Relaxed surfaces of SbTeAc2 (I41/amd)

Miller indices refer to the conventional cell with roughly a = 6.6 Å, c = 13.2 Å. A slab's termination, or an adsorbate's site, needn't be the most stable one. Unless it was free, the lattice is the bulk crystal's, which may come from another functional.

A (001) slab with H added as an adsorbate (8 Ac, 1 H, 4 Sb and 4 Te atoms), relaxed in RPBE with the first 12 atoms held:
17
Lattice="6.7928 0 0 0 6.7928 0 0 0 26.1626" pbc="T T F"
Te 3.396 0 6.601
Sb 0 3.396 6.573
Ac 0 0 6.928
Ac 3.396 3.396 6.935
Ac 0 3.396 10.037
Ac 3.396 0 10.149
Te 0 0 10.206
Sb 3.396 3.396 10.168
Sb 3.396 0 13.495
Te 0 3.396 13.456
Ac 3.396 3.396 13.513
Ac 0 0 13.625
Te 3.674 3.606 16.845
Ac 3.195 0.22 16.875
Ac 0.286 3.129 16.913
Sb 6.598 6.531 16.902
H 1.751 1.71 18.148

A (001) slab with H added as an adsorbate (8 Ac, 1 H, 4 Sb and 4 Te atoms), relaxed in RPBE with the first 12 atoms held:
17
Lattice="6.7928 0 0 0 6.7928 0 0 0 26.1626" pbc="T T F"
Te 3.396 0 6.601
Sb 0 3.396 6.573
Ac 0 0 6.928
Ac 3.396 3.396 6.935
Ac 0 3.396 10.037
Ac 3.396 0 10.149
Te 0 0 10.206
Sb 3.396 3.396 10.168
Sb 3.396 0 13.495
Te 0 3.396 13.456
Ac 3.396 3.396 13.513
Ac 0 0 13.625
Ac 3.399 0 16.77
Sb 0.002 0 16.985
Te 3.404 3.396 16.981
Ac 0.009 3.396 17.409
H 0.016 3.396 19.596

A (001) slab (8 Ac, 4 Sb and 4 Te atoms), relaxed in RPBE with the first 12 atoms held:
16
Lattice="6.7928 0 0 0 6.7928 0 0 0 26.1626" pbc="T T F"
Te 3.396 0 6.601
Sb 0 3.396 6.573
Ac 0 0 6.928
Ac 3.396 3.396 6.935
Ac 0 3.396 10.037
Ac 3.396 0 10.149
Te 0 0 10.206
Sb 3.396 3.396 10.168
Sb 3.396 0 13.495
Te 0 3.396 13.456
Ac 3.396 3.396 13.513
Ac 0 0 13.625
Ac 6.791 3.395 16.735
Ac 3.4 6.786 16.727
Te 3.396 3.391 17.066
Sb 0.003 6.792 17.097

A (001) slab with CO added as an adsorbate (8 Ac, 1 C, 1 O, 4 Sb and 4 Te atoms), relaxed in RPBE with the first 12 atoms held:
18
Lattice="6.7928 0 0 0 6.7928 0 0 0 26.1626" pbc="T T F"
Te 3.396 0 6.601
Sb 0 3.396 6.573
Ac 0 0 6.928
Ac 3.396 3.396 6.935
Ac 0 3.396 10.037
Ac 3.396 0 10.149
Te 0 0 10.206
Sb 3.396 3.396 10.168
Sb 3.396 0 13.495
Te 0 3.396 13.456
Ac 3.396 3.396 13.513
Ac 0 0 13.625
Ac 3.396 0 16.742
Ac 0 3.397 16.816
Te 3.396 3.396 17.038
Sb 0 0 17.078
C 0 3.406 19.658
O 0 3.417 20.807

A (001) slab with CO added as an adsorbate (8 Ac, 1 C, 1 O, 4 Sb and 4 Te atoms), relaxed in RPBE with the first 12 atoms held:
18
Lattice="6.7928 0 0 0 6.7928 0 0 0 26.1626" pbc="T T F"
Te 3.396 0 6.601
Sb 0 3.396 6.573
Ac 0 0 6.928
Ac 3.396 3.396 6.935
Ac 0 3.396 10.037
Ac 3.396 0 10.149
Te 0 0 10.206
Sb 3.396 3.396 10.168
Sb 3.396 0 13.495
Te 0 3.396 13.456
Ac 3.396 3.396 13.513
Ac 0 0 13.625
Ac 3.396 6.781 16.738
Ac 0 3.356 16.821
Te 3.397 3.385 17.039
Sb 6.792 6.769 17.071
C 0.003 2.655 19.562
O 0.003 2.323 20.664
